Relaxed structures from a DFT study of interstitial H in amorphous In-Ga oxide (In:Ga = 1:1)

They can include metastable forms and reference structures, such as a clean host or a free molecule. Learned potentials proposed many of the starting structures, and made any amorphous part.

A periodic cell (Ga36HIn36O108, charge -1), relaxed in r2SCAN:
181
Lattice="13.1439 0 0 0 13.1439 0 0 0 13.1439" pbc="T T T"
O 5.664 7.461 0.119
O 3.826 12.771 0.135
O 12.965 4.031 0.245
In 10.509 7.408 0.23
Ga 12.755 9.986 0.369
In 2.697 10.766 0.39
Ga 5.389 3.512 0.541
O 9.583 5.414 0.548
Ga 8.011 0.385 0.589
O 12.758 0.871 0.553
In 7.458 6.376 0.581
In 8.065 10.119 0.868
Ga 8.339 3.246 1.036
O 6.916 4.424 1.031
O 12.181 6.426 1.033
O 11.368 11.432 1.043
O 8.706 8.089 1.057
In 0.86 2.474 1.346
O 3.315 7.649 1.319
O 0.908 11.24 1.31
In 11.333 4.403 1.522
O 7.362 1.772 1.643
In 3.722 0.864 1.782
O 7.936 12.081 1.769
In 5.235 8.576 1.879
Ga 12.019 12.961 1.883
O 4.651 2.751 2.001
O 9.838 3.094 2.014
O 12.499 9.034 1.962
O 4.155 10.56 2.094
O 10.396 0.469 2.602
O 1.848 3.911 2.604
O 6.763 6.899 2.594
O 6.846 9.677 2.641
O 1.919 1.088 2.667
O 12.355 2.769 2.805
O 5.343 0.356 2.986
O 4.191 5.409 3.127
In 12.282 7.343 3.084
O 9.539 9.997 3.076
In 6.084 11.615 3.06
In 2.74 7.014 3.207
In 0.267 10.461 3.168
Ga 6.122 2.1 3.31
In 8.387 8.144 3.27
Ga 10.654 2.139 3.495
O 11.613 5.287 3.489
In 9.37 12.038 3.484
O 12.809 12.432 3.483
Ga 3.412 3.773 3.58
O 6.788 3.883 3.634
Ga 6.006 5.53 3.585
O 1.955 9.234 3.646
Ga 3.538 10.23 3.842
O 0.872 6.493 3.874
O 4.373 8.344 3.873
In 0.352 4.334 4.025
O 10.34 7.446 3.996
In 1.305 0.211 4.446
O 4.556 2.622 4.499
O 2.642 11.732 4.627
O 9.746 3.501 4.672
Ga 10.194 5.534 4.7
O 12.578 9.164 4.71
O 7.528 11.998 4.739
O 7.343 1.787 4.839
O 8.349 5.699 4.777
O 5.097 10.764 4.844
In 10.475 9.464 4.955
Ga 7.915 3.674 5.119
O 10.919 1.28 5.188
O 2.417 4.232 5.236
O 10.507 11.576 5.176
O 5.726 6.16 5.298
O 8.282 8.675 5.307
O 12.886 3.213 5.613
Ga 4.641 7.621 5.595
In 1.287 8.724 5.577
O 2.827 7.192 5.667
Ga 7.02 0.323 5.847
O 2.29 1.362 5.916
In 6.919 10.191 5.854
Ga 4.102 1.729 6.011
Ga 11.47 12.885 6.001
O 5.176 0.244 6.177
O 0.182 12.835 6.213
In 7.462 6.778 6.314
O 10.742 5.226 6.422
In 10.977 2.984 6.475
Ga 2.685 5.544 6.492
In 3.766 11.682 6.467
O 5.885 8.442 6.623
O 2.64 9.856 6.793
In 1.3 2.987 6.892
O 7.276 4.229 6.897
O 10.669 9.428 7.023
O 9.22 2.286 7.523
O 4.15 5.743 7.529
O 0.629 8.185 7.458
O 7.767 13.035 7.503
O 1.355 4.935 7.586
O 4.112 2.503 7.712
O 11.002 0.018 7.798
Ga 1.017 0.182 7.809
O 7.751 10.105 7.785
O 5.324 11.136 7.773
O 8.349 7.337 8.046
Ga 12.132 8.774 7.955
In 5.371 4.189 8.066
Ga 9.213 8.989 8.075
O 2.886 12.902 8.118
Ga 2.329 8.752 8.305
Ga 9.318 0.541 8.444
O 11.719 3.545 8.411
Ga 8.284 3.564 8.428
In 10.916 5.483 8.433
O 0.68 1.851 8.494
In 5.882 9.284 8.639
Ga 6.44 12.332 8.626
O 11.031 7.498 8.729
O 4.078 8.273 8.713
Ga 3.973 1.059 9.118
O 0.476 12.133 9.059
O 5.812 0.776 9.302
Ga 0.9 5.462 9.288
H 12.573 5.946 9.277
O 9.1 4.943 9.38
O 5.988 6.059 9.376
Ga 4.052 6.53 9.414
O 12.09 9.82 9.45
In 11.62 11.858 9.444
O 6.76 3.353 9.497
O 2.085 6.862 9.456
O 9.539 12.054 9.644
O 1.842 9.6 9.827
Ga 12.55 2.792 9.877
O 9.197 9.15 9.948
O 8.942 1.508 10.05
O 3.904 4.707 10.073
In 7.904 7.04 10.082
In 2.203 11.56 10.079
O 6.744 11.319 10.163
O 0.805 3.991 10.439
O 3.14 1.951 10.503
O 6.476 8.584 10.509
Ga 8.492 10.785 10.466
O 3.921 12.641 10.6
O 11.985 1.187 10.746
In 11.275 8.338 10.68
In 6.998 1.656 10.889
In 5.81 4.675 11.037
O 11.051 3.452 11.185
In 1.724 8.037 11.264
O 9.878 6.881 11.364
O 12.964 7.004 11.442
O 3.845 7.463 11.425
Ga 10.144 1.829 11.488
In 2.658 3.794 11.534
In 9.496 4.764 11.564
O 11.92 11.813 11.587
O 7.505 5.714 11.704
O 1.495 12.742 11.74
Ga 2.983 0.722 11.901
Ga 5.258 8.768 11.902
O 3.941 10.182 11.916
In 5.428 11.773 11.909
Ga 12.937 0.171 11.992
O 5.657 2.776 12.024
O 6.839 0.125 12.338
O 8.64 2.884 12.338
O 8.966 10.859 12.28
O 2.01 5.754 12.531
O 11.314 9.169 12.593
O 1.209 9.467 12.647
Ga 10.439 11.857 12.657
O 9.712 0.45 12.798
O 4.433 4.848 12.828
Ga 0.186 5.743 12.773
O 6.238 10.098 13.011
O 2.49 2.2 13.06
Ga 3.709 6.514 13.062

A periodic cell (Ga36HIn36O108, charge -1), relaxed in HSE06:
181
Lattice="13.1439 0 0 0 13.1439 0 0 0 13.1439" pbc="T T T"
O 5.697 7.51 0.137
O 3.802 12.783 0.135
In 10.502 7.405 0.219
O 12.949 4.036 0.266
Ga 12.771 9.963 0.379
In 2.713 10.752 0.399
Ga 5.42 3.529 0.548
O 9.586 5.428 0.541
Ga 8 0.377 0.582
O 12.771 0.862 0.566
In 7.455 6.381 0.582
In 8.031 10.12 0.815
Ga 8.357 3.237 1.036
O 6.95 4.43 1.048
O 12.17 6.433 1.029
O 8.709 8.104 1.046
O 11.404 11.43 1.016
O 3.335 7.608 1.35
O 0.937 11.203 1.32
In 0.86 2.474 1.351
In 11.326 4.415 1.524
O 7.382 1.767 1.641
In 3.73 0.869 1.78
O 7.954 12.065 1.757
In 5.234 8.541 1.916
Ga 12.039 12.944 1.889
O 4.673 2.737 1.983
O 9.855 3.094 2.014
O 12.504 9.026 1.976
O 4.164 10.53 2.095
O 10.426 0.45 2.627
O 1.851 3.885 2.626
O 6.781 6.899 2.611
O 6.849 9.681 2.598
O 1.93 1.073 2.659
O 12.362 2.779 2.808
O 5.357 0.34 2.953
In 12.275 7.335 3.082
O 9.56 10.002 3.111
In 6.098 11.608 3.052
O 4.192 5.406 3.175
In 2.743 7.004 3.227
In 8.407 8.176 3.242
In 0.28 10.442 3.166
Ga 6.117 2.093 3.303
Ga 10.671 2.139 3.495
O 11.6 5.293 3.486
In 9.376 12.033 3.487
O 12.848 12.409 3.473
Ga 3.404 3.775 3.611
Ga 6.016 5.535 3.607
O 6.766 3.879 3.657
O 1.964 9.243 3.674
O 0.87 6.479 3.835
Ga 3.549 10.235 3.845
O 4.365 8.335 3.889
In 0.343 4.338 4.007
O 10.337 7.45 3.999
In 1.33 0.198 4.439
O 4.534 2.588 4.484
O 2.67 11.738 4.644
O 9.736 3.492 4.673
Ga 10.186 5.528 4.704
O 12.593 9.162 4.718
O 7.533 11.992 4.732
O 7.331 1.774 4.829
O 8.346 5.681 4.806
O 5.116 10.76 4.831
In 10.498 9.47 4.955
Ga 7.907 3.662 5.125
O 10.949 1.299 5.195
O 2.412 4.235 5.25
O 10.521 11.582 5.174
O 5.741 6.178 5.316
O 8.256 8.676 5.277
O 12.864 3.28 5.615
Ga 4.633 7.617 5.609
In 1.298 8.748 5.594
O 2.819 7.189 5.687
Ga 7.006 0.315 5.838
In 6.917 10.19 5.84
O 2.273 1.386 5.908
Ga 4.088 1.723 6.014
Ga 11.476 12.895 6
O 5.164 0.236 6.165
O 0.187 12.85 6.198
In 7.479 6.835 6.28
O 10.717 5.227 6.428
In 10.967 2.999 6.472
Ga 2.679 5.538 6.505
In 3.773 11.68 6.477
O 5.871 8.46 6.62
O 2.649 9.861 6.802
In 1.26 2.996 6.881
O 7.263 4.163 6.899
O 10.648 9.382 7.014
O 4.147 5.706 7.537
O 0.627 8.213 7.461
O 7.753 13.05 7.499
O 9.248 2.284 7.551
O 1.366 4.925 7.605
O 4.149 2.49 7.711
Ga 1.013 0.192 7.796
O 7.73 10.107 7.763
O 5.309 11.141 7.791
O 10.994 13.14 7.794
O 8.326 7.348 8.04
Ga 12.116 8.755 7.955
In 5.393 4.175 8.054
Ga 9.187 9.001 8.078
O 2.88 12.916 8.107
Ga 2.331 8.757 8.312
Ga 9.317 0.533 8.445
Ga 8.281 3.556 8.431
O 11.726 3.558 8.401
In 10.905 5.474 8.432
O 0.672 1.855 8.476
In 5.861 9.287 8.627
Ga 6.443 12.33 8.625
O 11.043 7.477 8.744
O 4.072 8.252 8.703
O 0.461 12.132 9.031
Ga 3.971 1.06 9.117
O 5.801 0.755 9.325
Ga 0.895 5.468 9.296
H 12.568 5.955 9.279
O 9.093 4.945 9.371
O 5.977 6.034 9.376
Ga 4.045 6.507 9.395
O 12.067 9.81 9.441
In 11.613 11.842 9.429
O 6.759 3.348 9.499
O 2.083 6.866 9.462
O 9.538 12.04 9.619
O 1.862 9.619 9.828
Ga 12.531 2.821 9.885
O 9.179 9.15 9.941
O 8.926 1.485 10.063
O 3.893 4.719 10.11
In 7.873 7.037 10.067
In 2.17 11.584 10.07
O 6.752 11.324 10.158
O 0.799 3.994 10.438
O 3.161 1.951 10.512
O 6.438 8.568 10.482
Ga 8.495 10.791 10.467
O 3.891 12.631 10.598
In 11.277 8.326 10.679
O 11.978 1.234 10.77
In 6.987 1.653 10.886
In 5.806 4.676 11.038
O 11.024 3.478 11.161
In 1.731 8.062 11.253
O 9.88 6.887 11.362
O 13.002 6.998 11.447
Ga 10.133 1.846 11.484
In 2.641 3.784 11.529
O 3.821 7.479 11.466
In 9.482 4.782 11.562
O 11.898 11.852 11.556
O 7.498 5.731 11.7
O 1.469 12.771 11.709
Ga 2.963 0.724 11.902
Ga 5.255 8.778 11.909
O 3.942 10.189 11.938
In 5.411 11.789 11.88
Ga 12.919 0.194 11.991
O 5.694 2.799 12.032
O 6.822 0.131 12.335
O 8.659 2.901 12.343
O 8.995 10.854 12.271
O 2.018 5.685 12.577
O 11.343 9.142 12.587
O 1.22 9.459 12.653
Ga 10.446 11.874 12.658
O 9.702 0.454 12.798
O 4.492 4.88 12.845
Ga 0.193 5.74 12.785
O 6.256 10.14 12.935
O 2.463 2.212 13.045
Ga 3.685 6.499 13.068

A periodic cell (Ga36HIn36O108, charge +1), relaxed in r2SCAN:
181
Lattice="13.1439 0 0 0 13.1439 0 0 0 13.1439" pbc="T T T"
In 10.488 7.392 0.201
O 5.71 7.521 0.172
O 3.824 12.808 0.16
O 13.009 3.984 0.261
Ga 12.763 9.969 0.416
In 2.71 10.81 0.423
Ga 5.393 3.506 0.54
O 9.599 5.434 0.516
Ga 8.029 0.361 0.608
O 12.739 0.855 0.571
In 7.45 6.371 0.623
In 8.047 10.127 0.837
O 12.212 6.422 0.929
Ga 8.329 3.205 1.029
O 6.944 4.409 1.007
O 11.381 11.396 0.999
O 8.718 8.104 1.057
O 0.894 11.251 1.317
In 0.876 2.434 1.398
O 3.357 7.645 1.39
In 11.347 4.371 1.468
O 7.376 1.741 1.658
In 3.742 0.889 1.827
O 7.962 12.055 1.781
Ga 12.005 12.926 1.884
O 4.7 2.743 2.008
O 9.858 3.062 1.961
In 5.248 8.556 1.972
O 12.454 9.046 2.018
O 4.191 10.584 2.107
O 10.37 0.42 2.607
O 1.898 0.982 2.645
O 6.778 6.901 2.65
O 6.876 9.69 2.647
O 12.344 2.739 2.841
O 1.835 3.799 2.774
In 12.309 7.291 3.019
In 6.116 11.647 3.044
O 5.334 0.376 3.066
O 4.147 5.456 3.236
O 9.597 10.004 3.159
In 0.273 10.486 3.18
Ga 6.099 2.137 3.317
In 2.717 7.09 3.295
In 8.413 8.193 3.279
O 11.579 5.268 3.413
Ga 10.63 2.11 3.463
O 12.766 12.438 3.515
O 6.773 3.921 3.631
Ga 5.972 5.557 3.647
O 1.99 9.264 3.624
In 9.386 12.023 3.582
Ga 3.345 3.881 3.795
O 0.852 6.417 3.806
Ga 3.575 10.276 3.848
O 10.37 7.444 3.983
O 4.41 8.381 3.97
In 0.279 4.307 4.073
In 1.283 0.247 4.476
O 4.527 2.696 4.559
O 9.726 3.503 4.638
Ga 10.177 5.541 4.629
O 2.576 11.703 4.69
O 7.327 1.82 4.84
O 8.353 5.698 4.849
O 12.661 9.301 4.81
O 7.527 12.02 4.767
O 5.099 10.844 4.851
In 10.561 9.426 4.983
Ga 7.889 3.696 5.112
O 10.868 1.254 5.177
O 8.265 8.685 5.336
O 2.357 4.38 5.45
O 5.728 6.154 5.384
O 10.465 11.514 5.353
In 1.413 9.067 5.634
O 12.884 3.216 5.723
O 2.769 7.317 5.684
Ga 4.616 7.59 5.699
Ga 7.003 0.357 5.846
In 6.874 10.207 5.86
O 2.242 1.444 5.966
Ga 11.469 12.89 6.023
Ga 4.06 1.805 6.066
O 5.162 0.339 6.232
O 0.173 12.892 6.237
O 10.84 5.229 6.326
In 7.472 6.86 6.325
In 10.946 2.99 6.414
In 3.788 11.799 6.483
Ga 2.424 5.791 6.677
O 5.891 8.431 6.721
O 7.214 4.197 6.894
In 1.344 3.158 7.002
O 10.728 8.798 7.007
O 2.73 10.017 6.952
O 0.822 8.24 7.414
O 7.773 13.084 7.506
O 9.276 2.318 7.569
O 4.017 5.896 7.579
O 5.411 11.203 7.706
O 11.026 0.044 7.828
Ga 0.987 0.301 7.822
O 4.039 2.613 7.755
O 1.081 5.146 7.756
O 7.781 10.06 7.768
Ga 12.293 8.546 7.932
In 5.293 4.32 8.048
O 8.682 7.167 8.037
Ga 9.219 9.014 8.032
In 10.459 5.781 8.203
O 2.865 13.011 8.162
Ga 8.156 3.505 8.397
Ga 2.367 8.857 8.409
Ga 9.333 0.512 8.454
O 0.6 1.98 8.532
O 11.513 3.651 8.579
Ga 6.441 12.42 8.636
In 5.869 9.408 8.711
O 12.056 6.886 8.894
O 4.096 8.397 8.869
H 10.685 3.407 9.027
O 0.459 12.192 9.036
Ga 3.964 1.159 9.157
O 5.801 0.839 9.318
O 6.018 6.127 9.334
O 11.965 9.688 9.311
O 9.059 4.825 9.375
In 11.635 11.799 9.414
O 6.679 3.371 9.496
Ga 0.599 5.861 9.47
Ga 4.041 6.609 9.462
O 2.067 7.014 9.495
O 9.549 11.959 9.582
O 9.227 9.058 9.894
O 1.761 9.716 9.891
Ga 12.629 2.846 9.986
O 8.954 1.462 10.058
O 3.926 4.783 10.082
In 7.886 7.099 10.104
O 6.743 11.315 10.119
In 2.211 11.675 10.05
Ga 8.491 10.723 10.441
O 3.037 2.013 10.509
O 0.678 4.227 10.46
O 6.52 8.646 10.551
O 3.93 12.729 10.629
In 11.441 8.227 10.675
O 12.025 1.229 10.786
In 7.01 1.683 10.923
In 5.825 4.704 11.04
O 11.029 3.44 11.202
O 9.97 6.841 11.246
O 13.131 6.847 11.264
In 1.861 8.147 11.323
Ga 10.151 1.8 11.509
In 2.637 3.869 11.512
O 3.904 7.466 11.478
O 11.923 11.805 11.537
In 9.474 4.751 11.559
O 7.525 5.761 11.704
O 1.503 12.764 11.76
Ga 2.965 0.784 11.943
O 3.925 10.196 11.928
In 5.409 11.824 11.916
Ga 12.935 0.16 12.011
O 5.63 2.786 12.011
Ga 5.286 8.813 11.956
O 9.012 10.774 12.236
O 6.873 0.118 12.334
O 8.625 2.862 12.32
O 2.07 5.727 12.602
O 11.423 9.077 12.552
Ga 10.446 11.831 12.62
O 9.723 0.416 12.794
O 4.512 4.895 12.84
Ga 0.246 5.68 12.755
O 1.24 9.393 12.781
O 6.242 10.173 12.987
O 2.484 2.264 13.073
Ga 3.751 6.522 13.132

A periodic cell (Ga36HIn36O108, charge +1), relaxed in HSE06:
181
Lattice="13.1439 0 0 0 13.1439 0 0 0 13.1439" pbc="T T T"
In 10.478 7.384 0.191
O 5.753 7.589 0.19
O 3.794 12.815 0.161
O 12.987 3.992 0.273
Ga 12.78 9.951 0.431
In 2.725 10.791 0.435
O 9.617 5.436 0.503
Ga 8.014 0.347 0.598
O 12.759 0.849 0.582
Ga 5.434 3.53 0.553
In 7.435 6.373 0.624
In 8.017 10.117 0.799
O 12.212 6.434 0.928
Ga 8.356 3.186 1.024
O 6.996 4.409 1.035
O 11.418 11.398 0.982
O 8.719 8.104 1.051
O 0.928 11.213 1.334
In 0.879 2.449 1.398
O 3.368 7.607 1.41
In 11.339 4.381 1.469
O 7.4 1.733 1.655
In 3.75 0.883 1.828
O 7.972 12.037 1.768
Ga 12.026 12.918 1.888
O 4.72 2.721 1.982
O 9.877 3.058 1.964
In 5.245 8.53 2
O 12.476 9.042 2.037
O 4.197 10.556 2.111
O 10.401 0.404 2.631
O 6.877 9.688 2.614
O 1.92 1.016 2.655
O 6.784 6.9 2.663
O 12.353 2.752 2.841
O 1.828 3.815 2.782
O 5.351 0.355 3.03
In 12.294 7.287 3.012
In 6.128 11.633 3.041
O 9.612 10.002 3.182
In 0.285 10.476 3.191
Ga 6.09 2.128 3.314
O 4.142 5.452 3.285
In 2.715 7.075 3.302
In 8.426 8.214 3.258
O 11.564 5.277 3.409
Ga 10.647 2.109 3.463
O 12.814 12.429 3.499
In 9.387 12.013 3.571
O 6.738 3.914 3.661
Ga 5.974 5.563 3.669
O 1.997 9.273 3.655
Ga 3.329 3.877 3.817
O 0.844 6.434 3.801
Ga 3.578 10.284 3.854
O 10.367 7.449 3.989
O 4.394 8.37 3.973
In 0.265 4.321 4.052
In 1.307 0.245 4.47
O 4.489 2.652 4.536
O 9.71 3.504 4.639
Ga 10.162 5.543 4.632
O 2.623 11.739 4.685
O 7.309 1.808 4.835
O 12.664 9.313 4.823
O 5.119 10.826 4.841
O 7.531 12.014 4.76
O 8.341 5.689 4.865
In 10.573 9.434 4.991
Ga 7.875 3.685 5.117
O 10.89 1.279 5.183
O 8.252 8.69 5.309
O 10.482 11.526 5.326
O 5.74 6.173 5.401
O 2.355 4.362 5.464
In 1.402 9.013 5.634
O 12.846 3.292 5.717
O 2.781 7.295 5.714
Ga 4.62 7.601 5.694
Ga 6.986 0.348 5.838
In 6.881 10.205 5.849
O 2.219 1.461 5.978
Ga 11.466 12.902 6.019
Ga 4.043 1.797 6.069
O 5.145 0.325 6.216
O 0.169 12.915 6.216
O 10.793 5.242 6.339
In 7.485 6.899 6.3
In 10.921 3.012 6.406
In 3.793 11.786 6.484
Ga 2.455 5.758 6.691
O 5.889 8.445 6.711
O 7.204 4.141 6.9
O 2.739 9.993 6.906
In 1.286 3.166 6.983
O 10.715 8.831 7.024
O 0.805 8.271 7.433
O 7.756 13.094 7.503
O 9.295 2.313 7.592
O 4.029 5.836 7.607
O 7.764 10.058 7.747
O 5.39 11.206 7.726
O 11.008 0.012 7.822
Ga 0.977 0.31 7.803
O 4.087 2.588 7.757
O 1.099 5.143 7.764
O 8.665 7.174 8.032
Ga 12.275 8.55 7.95
Ga 9.199 9.022 8.047
In 5.322 4.292 8.059
In 10.45 5.795 8.212
O 2.853 13.01 8.156
Ga 8.164 3.495 8.403
Ga 2.384 8.865 8.383
Ga 9.326 0.499 8.454
O 0.582 1.985 8.515
O 11.511 3.668 8.564
Ga 6.441 12.416 8.639
In 5.855 9.41 8.697
O 4.098 8.37 8.844
O 12.056 6.881 8.9
H 10.684 3.431 9.009
O 0.434 12.19 9.001
Ga 3.966 1.153 9.149
O 5.793 0.819 9.345
O 11.947 9.668 9.344
O 9.062 4.828 9.366
O 6.01 6.105 9.355
In 11.623 11.783 9.41
O 6.69 3.37 9.508
Ga 0.616 5.862 9.47
Ga 4.04 6.588 9.456
O 2.073 7.023 9.494
O 9.544 11.937 9.563
O 9.168 9.05 9.898
O 1.805 9.746 9.859
Ga 12.603 2.86 9.977
In 2.177 11.713 10.026
O 8.933 1.435 10.064
O 3.918 4.789 10.137
In 7.86 7.116 10.101
O 6.746 11.316 10.117
O 0.668 4.224 10.445
O 3.049 1.999 10.504
O 6.47 8.632 10.526
Ga 8.485 10.727 10.451
O 3.905 12.714 10.632
In 11.497 8.194 10.705
O 12.015 1.259 10.799
In 6.998 1.688 10.926
In 5.829 4.718 11.054
O 11.002 3.45 11.169
O 10 6.844 11.243
O 0.041 6.848 11.276
In 1.891 8.204 11.288
Ga 10.136 1.807 11.497
In 2.599 3.838 11.48
O 3.882 7.475 11.512
O 11.901 11.838 11.518
In 9.473 4.765 11.554
O 7.54 5.785 11.702
O 1.474 12.791 11.722
Ga 2.943 0.78 11.942
In 5.391 11.839 11.892
Ga 12.917 0.18 12.01
O 5.659 2.819 12.022
Ga 5.285 8.826 11.966
O 3.922 10.191 11.956
O 9.03 10.772 12.238
O 6.847 0.131 12.333
O 8.64 2.872 12.317
O 11.445 9.053 12.566
Ga 10.45 11.838 12.628
O 2.085 5.625 12.65
O 9.712 0.415 12.792
Ga 0.262 5.682 12.775
O 1.243 9.396 12.763
O 4.629 4.969 12.887
O 6.259 10.22 12.922
O 2.447 2.274 13.043
Ga 3.712 6.503 13.132

A periodic cell (Ga36HIn36O108, charge +1), relaxed in r2SCAN:
181
Lattice="13.1439 0 0 0 13.1439 0 0 0 13.1439" pbc="T T T"
O 13.017 4.077 0.176
In 10.495 7.408 0.217
O 5.698 7.5 0.183
O 3.774 12.778 0.166
Ga 12.763 9.995 0.403
O 12.711 0.902 0.517
O 9.648 5.44 0.511
In 2.723 10.759 0.45
Ga 7.997 0.352 0.592
Ga 5.452 3.494 0.575
In 7.459 6.372 0.631
In 8.06 10.123 0.863
Ga 8.348 3.181 1.026
O 6.986 4.41 1.037
O 12.239 6.495 1.011
O 11.369 11.421 0.983
O 8.712 8.09 1.069
O 0.901 11.264 1.291
In 0.857 2.475 1.38
O 3.35 7.651 1.392
In 11.358 4.402 1.464
O 7.355 1.742 1.631
In 3.717 0.894 1.812
O 7.94 12.061 1.779
Ga 11.985 12.961 1.843
O 4.688 2.746 2.017
O 9.869 3.082 1.958
In 5.241 8.557 1.984
O 12.447 9.089 2.009
O 4.187 10.573 2.121
O 10.36 0.447 2.588
O 6.746 6.906 2.65
O 1.887 1.061 2.659
O 1.817 3.88 2.735
O 6.862 9.688 2.657
O 12.339 2.787 2.785
O 5.311 0.372 3.049
In 12.292 7.374 3.091
O 9.56 10.014 3.131
In 6.103 11.646 3.057
In 0.264 10.517 3.171
O 4.143 5.454 3.262
In 2.723 7.081 3.296
In 8.383 8.184 3.297
Ga 6.046 2.132 3.353
O 11.568 5.311 3.407
Ga 10.628 2.132 3.458
O 12.767 12.471 3.464
O 1.975 9.286 3.625
In 9.371 12.04 3.554
O 6.727 3.904 3.665
Ga 5.976 5.561 3.675
Ga 3.312 3.884 3.793
O 0.846 6.479 3.849
Ga 3.558 10.286 3.865
O 10.335 7.468 3.977
O 4.387 8.375 3.981
In 0.265 4.367 4.053
In 1.267 0.273 4.461
O 4.45 2.664 4.564
O 9.704 3.518 4.63
Ga 10.145 5.558 4.612
O 2.595 11.759 4.66
O 8.31 5.722 4.778
O 12.625 9.245 4.755
O 7.512 12.02 4.766
O 7.288 1.814 4.855
O 5.095 10.829 4.859
In 10.518 9.442 4.981
Ga 7.879 3.683 5.124
O 10.852 1.277 5.161
O 10.46 11.53 5.306
O 5.72 6.145 5.413
O 8.273 8.695 5.354
O 2.309 4.37 5.459
O 12.835 3.209 5.625
In 1.37 8.97 5.604
O 2.78 7.286 5.721
Ga 4.622 7.595 5.708
Ga 6.97 0.348 5.857
In 6.876 10.206 5.88
O 2.175 1.438 6.037
Ga 11.438 12.909 6.003
Ga 4.003 1.799 6.095
O 5.122 0.333 6.224
O 0.141 12.87 6.184
O 10.785 5.293 6.302
In 7.494 6.816 6.346
In 10.911 3.013 6.428
In 3.783 11.78 6.473
Ga 2.444 5.75 6.71
O 5.905 8.42 6.724
O 7.268 4.234 6.915
O 2.709 9.99 6.878
In 1.192 3.182 6.994
O 10.738 8.882 7.011
O 0.804 8.229 7.425
O 9.191 2.269 7.505
O 7.737 13.034 7.502
O 4.022 5.848 7.615
Ga 1 0.289 7.74
O 5.386 11.169 7.715
O 10.984 0.037 7.803
O 4.078 2.604 7.773
O 1.11 5.133 7.833
O 7.78 10.05 7.793
Ga 12.276 8.558 7.946
In 5.346 4.309 8.028
O 8.704 7.15 8.033
Ga 9.212 8.981 8.024
O 2.866 13.005 8.168
In 10.563 5.581 8.272
Ga 9.291 0.51 8.427
Ga 8.205 3.474 8.449
O 11.584 3.703 8.365
Ga 2.378 8.869 8.364
O 0.55 1.928 8.505
Ga 6.418 12.381 8.647
In 5.877 9.37 8.717
O 4.091 8.369 8.846
O 12.047 6.894 8.919
O 0.434 12.17 8.942
Ga 3.959 1.176 9.155
O 5.78 0.804 9.323
O 6.019 6.105 9.336
O 12 9.7 9.335
O 8.999 4.866 9.427
In 11.617 11.822 9.403
O 6.674 3.353 9.496
Ga 0.558 5.921 9.489
Ga 4.038 6.586 9.473
O 2.063 7.014 9.512
O 9.53 11.975 9.604
Ga 12.334 2.72 9.712
O 9.257 9.05 9.892
O 1.806 9.743 9.852
O 8.883 1.481 10.019
In 2.17 11.72 9.995
O 3.927 4.781 10.139
In 7.921 7.044 10.074
O 6.727 11.28 10.131
Ga 8.488 10.701 10.433
O 3.068 2.023 10.54
O 0.499 4.129 10.457
O 6.55 8.604 10.548
O 3.907 12.704 10.648
O 11.868 1.123 10.661
In 11.408 8.249 10.672
In 6.959 1.66 10.913
In 5.861 4.703 11.037
O 11.035 3.395 11.168
H 13.137 4.173 11.3
O 0.019 6.825 11.293
O 9.992 6.831 11.271
In 1.921 8.21 11.29
Ga 10.088 1.777 11.464
O 3.927 7.446 11.466
O 11.926 11.775 11.536
In 9.504 4.739 11.565
In 2.809 3.843 11.651
O 7.539 5.761 11.726
O 1.439 12.838 11.67
Ga 2.945 0.756 11.937
In 5.387 11.789 11.918
Ga 12.87 0.191 11.955
O 5.622 2.792 12.027
Ga 5.325 8.789 11.955
O 3.93 10.138 11.954
O 9.003 10.748 12.237
O 6.827 0.106 12.332
O 8.623 2.864 12.312
O 11.429 9.078 12.554
Ga 10.43 11.82 12.596
O 2.117 5.696 12.654
O 9.683 0.399 12.763
O 1.241 9.364 12.79
O 4.541 4.882 12.88
Ga 0.323 5.856 12.911
O 6.254 10.152 12.995
O 2.501 2.24 13.111
Ga 3.798 6.534 13.14
